Relaxed structures: GaAs0.25Sb0.75/AlAs on In0.9375Al0.0625P(001)

Each layer is strained to the substrate's lattice, and an alloy is one quasirandom cell.

Bulk GaAs0.25Sb0.75, strained in its (001) plane (4 As, 16 Ga and 12 Sb atoms), relaxed in r2SCAN+rVV10:
32
Lattice="8.2859 0 0 0 8.2859 0 0 0 12.2272" pbc="T T T"
Ga 0.002 4.044 0.683
Ga 4.14 4.03 0.707
Ga 0.085 0.094 0.771
Ga 4.05 0.108 0.793
As 2.051 0.065 2.264
Sb 6.226 0.052 2.273
Sb 2.055 4.107 2.266
Sb 6.231 4.088 2.268
Ga 2.066 6.322 3.683
Ga 1.988 1.993 3.814
Ga 6.214 6.214 3.77
Ga 6.314 2.068 3.908
As 0.027 2.053 5.323
Sb 4.13 2.056 5.328
Sb 0.018 6.229 5.318
Sb 4.121 6.232 5.32
Ga 0.001 0.107 6.816
Ga 0.016 4.033 6.794
Ga 4.144 0.013 6.908
Ga 4.129 4.13 6.882
Sb 2.051 0.051 8.432
Sb 6.237 0.051 8.433
Sb 2.051 4.085 8.432
Sb 6.234 4.09 8.431
Ga 2.056 6.211 9.905
Ga 6.229 6.226 9.931
Ga 2.071 2.068 10.098
Ga 6.213 2.054 10.116
As 0.015 2.049 11.493
As 4.125 2.049 11.496
Sb 0.016 6.231 11.49
Sb 4.126 6.229 11.487

A superlattice of the two layers (24 Al, 30 As, 24 Ga and 18 Sb atoms), relaxed in r2SCAN:
96
Lattice="8.2859 0 0 0 8.2859 0 0 0 34.766" pbc="T T T"
Ga 0.004 4.149 0.689
Ga 4.136 4.12 0.733
Ga 4.054 0.024 0.817
Ga 0.078 8.283 0.776
As 2.046 0.024 2.273
Sb 6.23 0.012 2.293
Sb 2.049 4.139 2.283
Sb 6.235 4.127 2.281
Ga 2.065 6.322 3.73
Ga 1.987 1.988 3.79
Ga 6.215 6.212 3.828
Ga 6.321 2.07 3.882
As 0.029 2.052 5.316
Sb 4.133 2.057 5.311
Sb 0.021 6.229 5.36
Sb 4.117 6.232 5.359
Ga 0.002 0.116 6.833
Ga 0.018 4.022 6.809
Ga 4.145 0.029 6.918
Ga 4.128 4.116 6.895
Sb 2.054 0.058 8.447
Sb 6.235 0.06 8.448
Sb 2.053 4.079 8.448
Sb 6.234 4.089 8.444
Ga 2.06 6.212 9.917
Ga 6.231 6.23 9.942
Ga 2.072 2.068 10.118
Ga 6.213 2.059 10.133
As 0.014 2.05 11.507
As 4.126 2.052 11.511
Sb 0.018 6.23 11.505
Sb 4.129 6.23 11.506
Ga 0.001 4.04 12.926
Ga 0.08 0.097 13.013
Ga 4.051 0.115 13.038
Ga 4.142 4.026 12.954
As 2.048 0.078 14.504
Sb 6.226 0.062 14.521
Sb 2.054 4.101 14.507
Sb 6.232 4.079 14.516
Ga 2.066 6.328 15.9
Ga 6.214 6.215 15.997
Ga 1.984 1.996 16.075
Ga 6.319 2.068 16.176
Sb 0.024 6.231 17.53
Sb 4.115 6.235 17.533
As 0.032 2.051 17.609
Sb 4.125 2.052 17.593
Al 0.026 4.059 19.046
Al 0.004 0.079 19.082
Al 4.117 4.152 19.141
Al 4.143 8.275 19.181
As 6.238 4.133 20.447
As 2.048 0.007 20.502
As 6.241 0.008 20.494
As 2.047 4.132 20.495
Al 6.24 6.204 21.835
Al 2.068 2.071 21.872
Al 6.218 2.08 21.853
Al 2.047 6.211 21.853
As 4.147 2.073 23.22
As 8.282 2.073 23.231
As 4.147 6.21 23.188
As 8.282 6.209 23.235
Al 8.283 0 24.592
Al 4.144 4.148 24.578
Al 8.285 4.14 24.596
Al 4.146 8.278 24.574
As 2.075 4.143 25.951
As 6.21 4.143 25.951
As 2.075 8.283 25.951
As 6.21 8.283 25.952
Al 2.074 2.072 27.318
Al 6.212 2.071 27.315
Al 2.072 6.211 27.32
Al 6.213 6.212 27.316
As 4.146 2.074 28.683
As 8.283 2.074 28.684
As 4.146 6.21 28.682
As 8.282 6.21 28.682
Al 4.144 8.285 30.039
Al 8.284 8.282 30.043
Al 4.15 4.143 30.055
Al 8.277 4.145 30.06
As 2.074 4.146 31.407
As 6.21 4.146 31.449
As 2.074 8.283 31.398
As 6.21 8.283 31.406
Al 6.212 2.049 32.789
Al 2.071 2.069 32.754
Al 2.082 6.217 32.769
Al 6.203 6.238 32.804
As 0.016 2.052 34.125
As 4.123 2.051 34.133
As 0.017 6.237 34.121
As 4.124 6.235 34.174
